Relaxed crystal structures

MgCd2S3 (Cmc21), relaxed in HSE06:
{"group": "Cmc2_1", "cell": {"a": 12.346, "b": 7.128, "c": 6.676}, "sites": [["Mg", "4a", 0, 0.1643, 0], ["Cd", "8b", 0.165, 0.3311, 0.4997], ["S", "4a", 0, 0.1563, 0.3676], ["S", "8b", 0.1619, 0.3291, 0.8821]]}

Mg2SeS (P-4m2), relaxed in HSE06:
{"group": "P-4m2", "cell": {"a": 4.108, "c": 5.8}, "sites": [["Mg", "2g", 0, 0.5, 0.263], ["Se", "1a", 0, 0, 0], ["S", "1c", 0.5, 0.5, 0.5]]}

Mg2SeS (R-3m), relaxed in HSE06:
{"group": "R-3m", "cell": {"a": 3.768, "c": 18.472}, "sites": [["Mg", "6c", 0, 0, 0.2467], ["Se", "3a", 0, 0, 0], ["S", "3b", 0, 0, 0.5]]}

Mg4HgS5 (I-4), relaxed in HSE06:
{"group": "I-4", "cell": {"a": 9.026, "c": 5.713}, "sites": [["Hg", "2a", 0, 0, 0], ["Mg", "8g", 0.4005, 0.1981, -0.0012], ["S", "8g", 0.2069, 0.1039, 0.2601], ["S", "2c", 0, 0.5, 0.25]]}
